Relaxed structures from a DFT study of Co at the Σ13 (431)[-111] symmetric tilt grain boundary in fcc Cu

They can include metastable forms and reference structures, such as a clean host or a free molecule. Learned potentials proposed many of the starting structures, and made any amorphous part.

A periodic cell (Cu204), relaxed in r2SCAN with the first 30 atoms held:
204
Lattice="8.2576 5.2632 0 -2.0644 10.5264 0 0 0 24.3957" pbc="T T T"
Cu -0.011 1.46 0
Cu 4.099 2.841 0
Cu 1.796 4.2 0
Cu 4.048 5.269 0
Cu 2.053 6.723 0
Cu -0.03 8.105 0
Cu 6.164 8.105 0
Cu 3.86 9.463 0
Cu -0.081 10.531 0
Cu 6.112 10.532 0
Cu 4.118 11.986 0
Cu 5.925 14.727 0
Cu 0.014 5.767 1.167
Cu 6.208 5.767 1.167
Cu 2.079 11.029 1.167
Cu 2.089 2.034 1.319
Cu 4.154 7.297 1.319
Cu 6.218 12.56 1.319
Cu -0.046 3.351 1.593
Cu 2.018 8.614 1.593
Cu 4.084 13.877 1.593
Cu -0.046 3.351 22.803
Cu 2.018 8.614 22.803
Cu 4.084 13.877 22.803
Cu 2.089 2.034 23.076
Cu 4.154 7.297 23.076
Cu 6.218 12.56 23.076
Cu 0.014 5.767 23.229
Cu 6.208 5.767 23.229
Cu 2.079 11.029 23.229
Cu 4.131 4.706 2.214
Cu 0.002 9.969 2.214
Cu 6.195 9.969 2.214
Cu 0.05 0.904 2.393
Cu 2.115 6.167 2.393
Cu 4.179 11.43 2.393
Cu 0.012 7.603 2.752
Cu 6.205 7.603 2.752
Cu 2.077 12.866 2.752
Cu 2.031 3.76 3.071
Cu 4.096 9.024 3.071
Cu 6.16 14.287 3.071
Cu 0.018 5.153 3.515
Cu 6.211 5.153 3.515
Cu 2.082 10.416 3.515
Cu 2.084 1.341 3.804
Cu 4.148 6.604 3.804
Cu 6.213 11.868 3.804
Cu 0.001 2.734 4.137
Cu 2.065 7.998 4.137
Cu 4.13 13.261 4.137
Cu 4.117 4.139 4.566
Cu -0.012 9.403 4.566
Cu 6.182 9.403 4.566
Cu 0.013 0.31 4.864
Cu 2.078 5.573 4.864
Cu 4.142 10.836 4.864
Cu 0.012 6.99 5.212
Cu 6.205 6.99 5.212
Cu 2.076 12.253 5.212
Cu 2.056 3.14 5.57
Cu 4.12 8.403 5.569
Cu 6.185 13.666 5.57
Cu -0.001 4.547 5.936
Cu 6.192 4.547 5.936
Cu 2.063 9.811 5.936
Cu 4.132 5.985 6.262
Cu 0.003 11.249 6.262
Cu 6.197 11.248 6.262
Cu 0.01 2.129 6.627
Cu 2.074 7.393 6.627
Cu 4.138 12.656 6.627
Cu 4.119 3.542 6.986
Cu -0.01 8.805 6.986
Cu 6.183 8.805 6.985
Cu 2.054 4.96 7.333
Cu 4.118 10.223 7.333
Cu 6.183 15.486 7.333
Cu 0.013 6.392 7.634
Cu 6.207 6.392 7.634
Cu 2.078 11.656 7.634
Cu 2.064 2.535 8.058
Cu 4.129 7.799 8.058
Cu 6.193 13.062 8.058
Cu -0.017 3.929 8.393
Cu 2.047 9.193 8.394
Cu 4.111 14.456 8.393
Cu 4.115 5.379 8.683
Cu -0.014 10.643 8.683
Cu 6.179 10.643 8.684
Cu 0.034 1.509 9.124
Cu 2.099 6.772 9.125
Cu 4.163 12.035 9.125
Cu 4.117 2.929 9.444
Cu -0.012 8.192 9.444
Cu 6.181 8.192 9.443
Cu 2.016 4.365 9.804
Cu 4.08 9.629 9.804
Cu 6.145 14.892 9.804
Cu 0.002 5.827 9.991
Cu 6.196 5.827 9.991
Cu 2.066 11.09 9.991
Cu 2.109 1.917 10.597
Cu 4.174 7.18 10.597
Cu 6.238 12.443 10.597
Cu -0.027 3.238 10.873
Cu 2.038 8.5 10.873
Cu 4.102 13.764 10.874
Cu 4.114 4.764 11.032
Cu -0.015 10.027 11.032
Cu 6.178 10.027 11.032
Cu 0.261 1.062 12.164
Cu 2.069 3.802 12.197
Cu 0.074 5.257 12.207
Cu 6.268 5.257 12.207
Cu 2.326 6.324 12.163
Cu 0.023 7.684 12.185
Cu 6.216 7.684 12.185
Cu 4.133 9.065 12.197
Cu 2.139 10.519 12.207
Cu 4.39 11.587 12.162
Cu 2.087 12.946 12.185
Cu 6.198 14.329 12.197
Cu 4.103 4.752 13.365
Cu -0.026 10.016 13.365
Cu 6.167 10.015 13.365
Cu -0.035 3.219 13.513
Cu 2.029 8.481 13.513
Cu 4.094 13.745 13.513
Cu 2.099 1.904 13.781
Cu 4.163 7.167 13.781
Cu 6.228 12.43 13.781
Cu -0.015 5.816 14.418
Cu 6.178 5.816 14.418
Cu 2.049 11.079 14.418
Cu 2.001 4.353 14.589
Cu 4.065 9.616 14.589
Cu 6.13 14.879 14.589
Cu 4.106 2.918 14.95
Cu -0.023 8.181 14.949
Cu 6.171 8.181 14.95
Cu 0.024 1.497 15.268
Cu 2.088 6.761 15.268
Cu 4.153 12.024 15.268
Cu 4.099 5.369 15.713
Cu -0.03 10.632 15.713
Cu 6.164 10.632 15.713
Cu -0.03 3.917 16.002
Cu 2.034 9.18 16.002
Cu 4.099 14.443 16.002
Cu 2.054 2.525 16.332
Cu 4.119 7.788 16.332
Cu 6.183 13.051 16.332
Cu 0.003 6.383 16.765
Cu 6.197 6.383 16.765
Cu 2.068 11.646 16.765
Cu 2.042 4.949 17.062
Cu 4.106 10.212 17.062
Cu 6.171 15.475 17.062
Cu 4.109 3.533 17.411
Cu -0.021 8.797 17.411
Cu 6.173 8.797 17.411
Cu 0.003 2.121 17.767
Cu 2.067 7.384 17.767
Cu 4.131 12.647 17.767
Cu 4.125 5.977 18.133
Cu -0.004 11.241 18.133
Cu 6.189 11.241 18.133
Cu -0.01 4.538 18.461
Cu 6.184 4.538 18.461
Cu 2.055 9.801 18.461
Cu 2.049 3.131 18.826
Cu 4.113 8.395 18.826
Cu 6.178 13.658 18.826
Cu 0.007 6.982 19.183
Cu 6.2 6.983 19.183
Cu 2.071 12.246 19.183
Cu 0.008 0.304 19.531
Cu 2.072 5.567 19.531
Cu 4.137 10.83 19.531
Cu 4.112 4.133 19.831
Cu -0.017 9.397 19.831
Cu 6.176 9.397 19.831
Cu -0.003 2.727 20.259
Cu 2.062 7.99 20.259
Cu 4.126 13.254 20.259
Cu 2.081 1.334 20.592
Cu 4.145 6.598 20.592
Cu 6.209 11.861 20.592
Cu 0.014 5.147 20.882
Cu 6.207 5.147 20.881
Cu 2.078 10.41 20.881
Cu 2.028 3.756 21.323
Cu 4.092 9.019 21.323
Cu 6.157 14.282 21.323
Cu 0.01 7.599 21.641
Cu 6.203 7.598 21.641
Cu 2.075 12.862 21.642
Cu 0.05 0.899 22.005
Cu 2.114 6.162 22.005
Cu 4.178 11.426 22.005
Cu 4.128 4.7 22.183
Cu -0.001 9.963 22.183
Cu 6.192 9.963 22.183

A slab (CoCu203, net moment 1.9 μB), relaxed in r2SCAN with the first 30 atoms held:
204
Lattice="8.2576 5.2632 0 -2.0644 10.5264 0 0 0 36.46" pbc="T T F"
Cu -0.029 3.389 15.951
Cu 2.035 8.652 15.951
Cu 4.101 13.914 15.951
Cu 2.105 2.071 16.213
Cu 4.17 7.334 16.213
Cu 6.234 12.597 16.213
Cu 0.033 5.803 16.358
Cu 6.226 5.803 16.358
Cu 2.098 11.066 16.358
Cu -0.005 1.479 17.526
Cu 4.051 5.285 17.508
Cu 2.059 6.742 17.526
Cu -0.078 10.548 17.508
Cu 6.115 10.548 17.508
Cu 4.125 12.004 17.526
Cu 4.105 2.859 17.551
Cu 1.799 4.215 17.596
Cu -0.025 8.122 17.551
Cu 6.169 8.122 17.551
Cu 3.864 9.479 17.596
Cu 5.928 14.742 17.596
Cu 0.005 5.762 18.693
Cu 6.199 5.762 18.693
Cu 2.071 11.025 18.693
Cu 2.086 2.026 18.859
Cu 4.151 7.29 18.859
Cu 6.215 12.553 18.859
Cu -0.052 3.346 19.14
Cu 2.012 8.609 19.14
Cu 4.077 13.871 19.14
Cu 4.17 4.812 6.499
Cu 0.041 10.075 6.499
Cu 6.234 10.075 6.5
Cu 0.014 3.402 6.796
Cu 2.079 8.665 6.796
Cu 4.143 13.928 6.796
Cu 2.069 1.975 7.095
Cu 4.134 7.238 7.095
Cu 6.198 12.502 7.095
Cu 0.015 5.822 7.393
Cu 6.209 5.822 7.392
Cu 2.08 11.085 7.393
Cu 2.07 4.394 7.723
Cu 4.134 9.657 7.724
Cu 6.199 14.92 7.723
Cu 4.126 2.949 8.06
Cu -0.003 8.212 8.06
Cu 6.19 8.212 8.06
Cu -0.001 1.538 8.404
Cu 2.064 6.801 8.404
Cu 4.128 12.064 8.404
Cu 4.125 5.417 8.816
Cu -0.004 10.68 8.816
Cu 6.189 10.68 8.816
Cu 0.012 3.989 9.157
Cu 6.206 3.989 9.157
Cu 2.077 9.252 9.157
Cu 2.073 2.583 9.514
Cu 4.137 7.847 9.514
Cu 6.202 13.11 9.514
Cu 0.023 6.426 9.843
Cu 6.217 6.426 9.843
Cu 2.088 11.689 9.843
Cu 2.081 5.01 10.207
Cu 4.145 10.273 10.207
Cu 6.21 15.536 10.207
Cu 4.14 3.583 10.53
Cu 0.011 8.846 10.53
Cu 6.205 8.846 10.53
Cu 0.019 2.171 10.908
Cu 2.083 7.434 10.908
Cu 4.148 12.697 10.907
Cu 4.154 6.024 11.25
Cu 0.026 11.287 11.25
Cu 6.219 11.287 11.25
Cu 0.022 4.595 11.588
Cu 6.215 4.595 11.588
Cu 2.086 9.858 11.588
Cu 2.074 3.185 11.971
Cu 4.138 8.448 11.972
Cu 6.203 13.712 11.971
Cu 0.031 7.028 12.297
Cu 6.224 7.028 12.297
Cu 2.095 12.292 12.297
Cu 0.039 0.354 12.669
Cu 2.104 5.617 12.669
Cu 4.168 10.88 12.669
Cu 4.141 4.178 12.952
Cu 0.012 9.441 12.953
Cu 6.205 9.442 12.952
Cu 0.018 2.779 13.398
Cu 2.083 8.042 13.397
Cu 4.147 13.305 13.397
Cu 2.107 1.383 13.715
Cu 4.172 6.647 13.715
Cu 6.236 11.91 13.715
Cu 0.046 5.196 14.009
Cu 6.239 5.196 14.009
Cu 2.11 10.459 14.009
Cu 2.052 3.8 14.466
Cu 4.116 9.063 14.467
Cu 6.181 14.326 14.466
Cu 0.03 7.641 14.771
Cu 6.223 7.641 14.771
Cu 2.095 12.904 14.771
Cu 0.075 0.946 15.132
Cu 2.139 6.209 15.132
Cu 4.203 11.473 15.131
Cu 4.162 4.747 15.293
Cu 0.032 10.01 15.293
Cu 6.225 10.011 15.293
Cu 4.115 4.694 19.724
Cu -0.015 9.958 19.724
Cu 6.179 9.958 19.724
Cu 0.04 0.893 19.914
Cu 2.104 6.156 19.914
Cu 4.169 11.419 19.915
Cu 0.002 7.591 20.292
Cu 6.195 7.592 20.292
Cu 2.066 12.855 20.292
Cu 2.021 3.752 20.602
Cu 4.086 9.015 20.602
Cu 6.15 14.279 20.602
Cu 0.004 5.145 21.045
Cu 6.197 5.145 21.045
Cu 2.068 10.408 21.045
Cu 2.072 1.326 21.339
Cu 4.136 6.589 21.339
Cu 6.201 11.853 21.338
Cu -0.01 2.723 21.667
Cu 2.055 7.986 21.667
Cu 4.119 13.249 21.667
Cu 4.109 4.128 22.088
Cu -0.019 9.391 22.089
Cu 6.174 9.392 22.088
Cu 0.003 0.3 22.384
Cu 2.068 5.563 22.384
Cu 4.132 10.826 22.385
Cu -0.003 6.975 22.758
Cu 6.19 6.976 22.758
Cu 2.061 12.239 22.757
Cu 2.046 3.131 23.091
Cu 4.111 8.395 23.09
Cu 6.175 13.657 23.089
Cu -0.01 4.541 23.465
Cu 6.182 4.541 23.463
Cu 2.054 9.804 23.464
Cu 4.121 5.968 23.801
Cu -0.009 11.231 23.801
Cu 6.185 11.23 23.8
Cu -0.01 2.12 24.143
Cu 2.054 7.382 24.143
Cu 4.119 12.647 24.142
Cu 4.113 3.534 24.513
Cu -0.016 8.795 24.513
Cu 6.176 8.797 24.514
Cu 2.052 4.954 24.848
Cu 6.181 15.48 24.847
Cu 4.114 10.219 24.851
Cu -0.012 6.369 25.209
Cu 6.182 6.37 25.207
Cu 2.052 11.632 25.21
Cu 2.048 2.518 25.56
Cu 4.111 7.783 25.556
Cu 6.176 13.047 25.555
Cu -0.019 3.936 25.914
Cu 6.175 3.94 25.912
Cu 2.044 9.2 25.915
Cu 4.109 5.361 26.257
Cu -0.017 10.623 26.258
Cu 6.174 10.624 26.256
Cu -0.012 1.515 26.605
Cu 2.052 6.778 26.605
Cu 4.117 12.045 26.606
Cu 4.105 2.933 26.953
Cu -0.023 8.196 26.953
Cu 6.17 8.194 26.951
Cu 2.042 4.34 27.29
Cu 4.108 9.605 27.29
Cu 6.171 14.867 27.289
Cu -0.038 5.763 27.641
Cu 6.157 5.765 27.641
Co 2.035 11.027 27.659
Cu 2.03 1.886 28.061
Cu 4.094 7.15 28.055
Cu 6.16 12.416 28.054
Cu -0.037 3.299 28.392
Cu 2.027 8.562 28.395
Cu 4.09 13.829 28.39
Cu 4.099 4.747 28.737
Cu -0.029 10.006 28.739
Cu 6.167 10.008 28.735
Cu -0.021 0.907 29.059
Cu 2.043 6.169 29.057
Cu 4.112 11.44 29.063
Cu -0.032 7.583 29.364
Cu 6.166 7.587 29.363
Cu 2.034 12.856 29.372
Cu 2.041 3.755 29.658
Cu 4.111 9.018 29.65
Cu 6.168 14.278 29.656
Cu 0.006 5.158 29.959
Cu 6.198 5.159 29.96
Cu 2.071 10.425 29.972

A slab (CoCu203, net moment 2 μB), relaxed in r2SCAN with the first 30 atoms held:
204
Lattice="8.2576 5.2632 0 -2.0644 10.5264 0 0 0 36.46" pbc="T T F"
Cu -0.029 3.389 15.951
Cu 2.035 8.652 15.951
Cu 4.101 13.914 15.951
Cu 2.105 2.071 16.213
Cu 4.17 7.334 16.213
Cu 6.234 12.597 16.213
Cu 0.033 5.803 16.358
Cu 6.226 5.803 16.358
Cu 2.098 11.066 16.358
Cu -0.005 1.479 17.526
Cu 4.051 5.285 17.508
Cu 2.059 6.742 17.526
Cu -0.078 10.548 17.508
Cu 6.115 10.548 17.508
Cu 4.125 12.004 17.526
Cu 4.105 2.859 17.551
Cu 1.799 4.215 17.596
Cu -0.025 8.122 17.551
Cu 6.169 8.122 17.551
Cu 3.864 9.479 17.596
Cu 5.928 14.742 17.596
Cu 0.005 5.762 18.693
Cu 6.199 5.762 18.693
Cu 2.071 11.025 18.693
Cu 2.086 2.026 18.859
Cu 4.151 7.29 18.859
Cu 6.215 12.553 18.859
Cu -0.052 3.346 19.14
Cu 2.012 8.609 19.14
Cu 4.077 13.871 19.14
Cu 4.167 4.813 6.503
Cu 0.046 10.074 6.495
Cu 6.233 10.075 6.499
Cu 0.012 3.4 6.796
Cu 2.08 8.663 6.796
Cu 4.145 13.926 6.781
Cu 2.065 1.972 7.094
Cu 4.132 7.241 7.094
Cu 6.201 12.5 7.098
Cu 0.015 5.821 7.391
Cu 6.21 5.83 7.385
Cu 2.08 11.083 7.392
Cu 2.066 4.391 7.723
Cu 4.134 9.655 7.723
Cu 6.203 14.923 7.717
Cu 4.122 2.946 8.057
Cu -0.002 8.213 8.059
Cu 6.189 8.215 8.06
Cu -0.002 1.539 8.406
Cu 2.062 6.8 8.403
Cu 4.128 12.063 8.399
Cu 4.122 5.419 8.816
Cu -0.002 10.68 8.814
Cu 6.19 10.679 8.817
Co 6.204 3.993 9.134
Cu 0.012 3.989 9.158
Cu 2.076 9.252 9.157
Cu 2.071 2.583 9.514
Cu 4.136 7.847 9.514
Cu 6.202 13.111 9.513
Cu 0.023 6.427 9.843
Cu 6.215 6.428 9.843
Cu 2.089 11.691 9.842
Cu 2.08 5.009 10.207
Cu 4.145 10.273 10.207
Cu 6.209 15.537 10.206
Cu 4.139 3.582 10.53
Cu 0.012 8.846 10.529
Cu 6.203 8.847 10.531
Cu 0.019 2.172 10.909
Cu 2.083 7.434 10.908
Cu 4.147 12.698 10.905
Cu 4.155 6.023 11.249
Cu 0.026 11.288 11.25
Cu 6.219 11.288 11.251
Cu 0.022 4.596 11.589
Cu 6.214 4.595 11.585
Cu 2.085 9.859 11.588
Cu 2.073 3.185 11.972
Cu 4.137 8.448 11.972
Cu 6.2 13.714 11.968
Cu 0.03 7.029 12.297
Cu 6.224 7.03 12.298
Cu 2.095 12.292 12.298
Cu 0.039 0.355 12.669
Cu 2.103 5.617 12.669
Cu 4.167 10.88 12.668
Cu 4.139 4.179 12.953
Cu 0.011 9.441 12.952
Cu 6.204 9.443 12.953
Cu 0.017 2.779 13.399
Cu 2.082 8.042 13.397
Cu 4.147 13.306 13.398
Cu 2.107 1.384 13.715
Cu 4.171 6.647 13.714
Cu 6.235 11.912 13.714
Cu 0.046 5.197 14.009
Cu 6.239 5.196 14.009
Cu 2.11 10.459 14.009
Cu 2.051 3.8 14.467
Cu 4.116 9.064 14.467
Cu 6.181 14.327 14.465
Cu 0.03 7.641 14.771
Cu 6.222 7.642 14.773
Cu 2.094 12.904 14.771
Cu 0.074 0.946 15.132
Cu 2.139 6.21 15.131
Cu 4.203 11.473 15.131
Cu 4.161 4.748 15.293
Cu 0.032 10.011 15.293
Cu 6.226 10.012 15.293
Cu 4.115 4.694 19.724
Cu -0.014 9.958 19.724
Cu 6.179 9.958 19.724
Cu 0.04 0.893 19.914
Cu 2.104 6.156 19.914
Cu 4.169 11.419 19.914
Cu 0.002 7.591 20.292
Cu 6.195 7.591 20.292
Cu 2.066 12.855 20.292
Cu 2.021 3.752 20.602
Cu 4.086 9.015 20.602
Cu 6.15 14.278 20.602
Cu 0.004 5.145 21.045
Cu 6.197 5.145 21.045
Cu 2.068 10.408 21.045
Cu 2.072 1.326 21.339
Cu 4.136 6.589 21.339
Cu 6.201 11.852 21.339
Cu -0.01 2.722 21.667
Cu 2.054 7.986 21.667
Cu 4.118 13.249 21.667
Cu 4.11 4.128 22.088
Cu -0.019 9.392 22.088
Cu 6.174 9.392 22.089
Cu 0.003 0.3 22.385
Cu 2.068 5.563 22.385
Cu 4.132 10.826 22.385
Cu -0.003 6.975 22.758
Cu 6.19 6.976 22.758
Cu 2.061 12.239 22.758
Cu 2.046 3.131 23.09
Cu 4.111 8.394 23.09
Cu 6.175 13.657 23.09
Cu -0.01 4.541 23.465
Cu 6.183 4.541 23.465
Cu 2.054 9.804 23.465
Cu 4.121 5.968 23.801
Cu -0.008 11.231 23.801
Cu 6.185 11.231 23.801
Cu -0.01 2.12 24.143
Cu 2.054 7.383 24.143
Cu 4.119 12.646 24.143
Cu 4.112 3.533 24.515
Cu -0.016 8.796 24.515
Cu 6.177 8.796 24.515
Cu 2.052 4.954 24.848
Cu 4.116 10.217 24.848
Cu 6.181 15.48 24.848
Cu -0.012 6.369 25.208
Cu 6.182 6.369 25.208
Cu 2.053 11.632 25.208
Cu 2.046 2.52 25.556
Cu 4.111 7.783 25.557
Cu 6.175 13.046 25.556
Cu -0.019 3.937 25.915
Cu 6.174 3.937 25.915
Cu 2.045 9.2 25.915
Cu 4.11 5.36 26.257
Cu -0.019 10.623 26.257
Cu 6.174 10.623 26.257
Cu -0.013 1.516 26.605
Cu 2.052 6.779 26.605
Cu 4.116 12.043 26.605
Cu 4.105 2.931 26.952
Cu -0.024 8.194 26.953
Cu 6.169 8.194 26.952
Cu 2.043 4.341 27.29
Cu 4.107 9.604 27.29
Cu 6.172 14.867 27.29
Cu -0.037 5.764 27.642
Cu 6.156 5.764 27.642
Cu 2.027 11.027 27.641
Cu 2.03 1.887 28.057
Cu 4.094 7.151 28.057
Cu 6.159 12.414 28.057
Cu -0.036 3.3 28.392
Cu 2.029 8.563 28.392
Cu 4.093 13.826 28.392
Cu 4.101 4.744 28.736
Cu -0.028 10.007 28.736
Cu 6.166 10.007 28.736
Cu -0.02 0.908 29.057
Cu 2.045 6.171 29.057
Cu 4.109 11.435 29.057
Cu -0.027 7.586 29.364
Cu 6.166 7.587 29.364
Cu 2.037 12.85 29.364
Cu 2.044 3.754 29.655
Cu 4.109 9.017 29.655
Cu 6.173 14.28 29.655
Cu 0.008 5.159 29.959
Cu 6.201 5.159 29.959
Cu 2.073 10.422 29.959

A slab (CoCu203, net moment 1.9 μB), relaxed in r2SCAN with the first 30 atoms held:
204
Lattice="8.2576 5.2632 0 -2.0644 10.5264 0 0 0 36.46" pbc="T T F"
Cu -0.029 3.389 15.951
Cu 2.035 8.652 15.951
Cu 4.101 13.914 15.951
Cu 2.105 2.071 16.213
Cu 4.17 7.334 16.213
Cu 6.234 12.597 16.213
Cu 0.033 5.803 16.358
Cu 6.226 5.803 16.358
Cu 2.098 11.066 16.358
Cu -0.005 1.479 17.526
Cu 4.051 5.285 17.508
Cu 2.059 6.742 17.526
Cu -0.078 10.548 17.508
Cu 6.115 10.548 17.508
Cu 4.125 12.004 17.526
Cu 4.105 2.859 17.551
Cu 1.799 4.215 17.596
Cu -0.025 8.122 17.551
Cu 6.169 8.122 17.551
Cu 3.864 9.479 17.596
Cu 5.928 14.742 17.596
Cu 0.005 5.762 18.693
Cu 6.199 5.762 18.693
Cu 2.071 11.025 18.693
Cu 2.086 2.026 18.859
Cu 4.151 7.29 18.859
Cu 6.215 12.553 18.859
Cu -0.052 3.346 19.14
Cu 2.012 8.609 19.14
Cu 4.077 13.871 19.14
Cu 4.172 4.809 6.484
Cu 0.04 10.071 6.498
Cu 6.236 10.074 6.498
Cu 0.017 3.4 6.794
Cu 2.079 8.66 6.793
Cu 4.147 13.925 6.785
Cu 2.068 1.974 7.09
Cu 4.136 7.239 7.096
Cu 6.199 12.5 7.093
Cu 0.016 5.821 7.393
Cu 6.21 5.82 7.393
Cu 2.08 11.083 7.388
Cu 2.071 4.394 7.717
Cu 4.135 9.656 7.72
Cu 6.202 14.92 7.723
Co 4.13 2.954 8.059
Cu -0.003 8.211 8.06
Cu 6.193 8.212 8.059
Cu -0.001 1.536 8.404
Cu 2.064 6.802 8.406
Cu 4.131 12.061 8.4
Cu 4.127 5.419 8.812
Cu -0.001 10.681 8.816
Cu 6.192 10.678 8.816
Cu 0.014 3.987 9.158
Cu 6.209 3.989 9.154
Cu 2.077 9.249 9.156
Cu 2.074 2.58 9.514
Cu 4.139 7.847 9.514
Cu 6.204 13.109 9.514
Cu 0.025 6.424 9.843
Cu 6.218 6.426 9.845
Cu 2.09 11.685 9.844
Cu 2.083 5.007 10.204
Cu 4.148 10.27 10.207
Cu 6.212 15.535 10.208
Cu 4.141 3.582 10.529
Cu 0.012 8.845 10.53
Cu 6.206 8.845 10.531
Cu 0.02 2.17 10.909
Cu 2.085 7.432 10.908
Cu 4.148 12.697 10.904
Cu 6.219 11.287 11.25
Cu 4.155 6.024 11.251
Cu 0.027 11.286 11.252
Cu 0.023 4.595 11.588
Cu 6.216 4.593 11.588
Cu 2.088 9.856 11.589
Cu 2.074 3.185 11.973
Cu 4.139 8.447 11.972
Cu 6.204 13.71 11.972
Cu 0.032 7.027 12.296
Cu 6.224 7.027 12.298
Cu 2.097 12.291 12.297
Cu 0.04 0.352 12.669
Cu 2.104 5.616 12.668
Cu 4.169 10.88 12.668
Cu 4.141 4.178 12.952
Cu 0.013 9.44 12.953
Cu 6.206 9.441 12.952
Cu 0.019 2.778 13.398
Cu 2.083 8.041 13.398
Cu 4.148 13.304 13.397
Cu 2.108 1.383 13.715
Cu 4.171 6.646 13.716
Cu 6.237 11.909 13.715
Cu 0.047 5.195 14.009
Cu 6.24 5.195 14.009
Cu 2.112 10.459 14.009
Cu 2.052 3.8 14.467
Cu 4.117 9.062 14.466
Cu 6.181 14.326 14.467
Cu 0.03 7.64 14.771
Cu 6.223 7.64 14.771
Cu 2.095 12.904 14.771
Cu 0.075 0.946 15.132
Cu 2.139 6.209 15.132
Cu 4.204 11.472 15.131
Cu 4.162 4.747 15.293
Cu 0.033 10.01 15.293
Cu 6.226 10.01 15.293
Cu 4.114 4.694 19.724
Cu -0.014 9.958 19.724
Cu 6.179 9.957 19.724
Cu 0.04 0.893 19.914
Cu 2.104 6.156 19.914
Cu 4.169 11.419 19.914
Cu 0.002 7.591 20.292
Cu 6.195 7.591 20.292
Cu 2.066 12.854 20.292
Cu 2.021 3.752 20.602
Cu 4.085 9.015 20.602
Cu 6.15 14.278 20.602
Cu 0.003 5.145 21.045
Cu 6.197 5.145 21.045
Cu 2.068 10.408 21.045
Cu 2.072 1.326 21.339
Cu 4.136 6.589 21.339
Cu 6.2 11.852 21.339
Cu -0.01 2.722 21.668
Cu 2.054 7.985 21.667
Cu 4.118 13.249 21.667
Cu 4.11 4.128 22.088
Cu -0.019 9.391 22.088
Cu 6.174 9.391 22.089
Cu 0.003 0.3 22.385
Cu 2.067 5.563 22.385
Cu 4.132 10.826 22.385
Cu -0.003 6.975 22.758
Cu 6.19 6.975 22.758
Cu 2.061 12.239 22.759
Cu 2.046 3.131 23.09
Cu 4.11 8.394 23.09
Cu 6.175 13.657 23.09
Cu -0.011 4.541 23.465
Cu 6.182 4.541 23.465
Cu 2.054 9.804 23.465
Cu 4.121 5.967 23.801
Cu -0.008 11.231 23.801
Cu 6.185 11.231 23.801
Cu -0.01 2.12 24.143
Cu 2.054 7.383 24.143
Cu 4.118 12.646 24.143
Cu 4.112 3.532 24.515
Cu -0.017 8.796 24.515
Cu 6.176 8.796 24.515
Cu 2.051 4.954 24.848
Cu 4.116 10.217 24.848
Cu 6.18 15.48 24.848
Cu -0.012 6.369 25.208
Cu 6.181 6.369 25.208
Cu 2.052 11.632 25.208
Cu 2.046 2.52 25.557
Cu 4.11 7.783 25.556
Cu 6.175 13.046 25.557
Cu -0.02 3.937 25.915
Cu 6.174 3.937 25.915
Cu 2.045 9.2 25.915
Cu 4.109 5.36 26.257
Cu -0.02 10.623 26.257
Cu 6.174 10.623 26.258
Cu -0.013 1.516 26.605
Cu 2.051 6.779 26.605
Cu 4.116 12.042 26.605
Cu 4.104 2.931 26.953
Cu -0.024 8.194 26.953
Cu 6.169 8.194 26.953
Cu 2.043 4.341 27.29
Cu 4.107 9.604 27.29
Cu 6.172 14.867 27.29
Cu -0.038 5.764 27.642
Cu 6.155 5.764 27.642
Cu 2.026 11.027 27.642
Cu 2.03 1.887 28.057
Cu 4.094 7.151 28.057
Cu 6.158 12.414 28.057
Cu -0.036 3.3 28.393
Cu 2.028 8.563 28.393
Cu 4.093 13.826 28.393
Cu 4.101 4.744 28.736
Cu -0.028 10.007 28.736
Cu 6.165 10.007 28.736
Cu -0.02 0.908 29.058
Cu 2.044 6.171 29.058
Cu 4.109 11.435 29.058
Cu -0.028 7.586 29.364
Cu 6.166 7.587 29.364
Cu 2.037 12.85 29.364
Cu 2.044 3.754 29.656
Cu 4.108 9.017 29.656
Cu 6.172 14.28 29.656
Cu 0.008 5.159 29.959
Cu 6.201 5.159 29.959
Cu 2.072 10.422 29.959
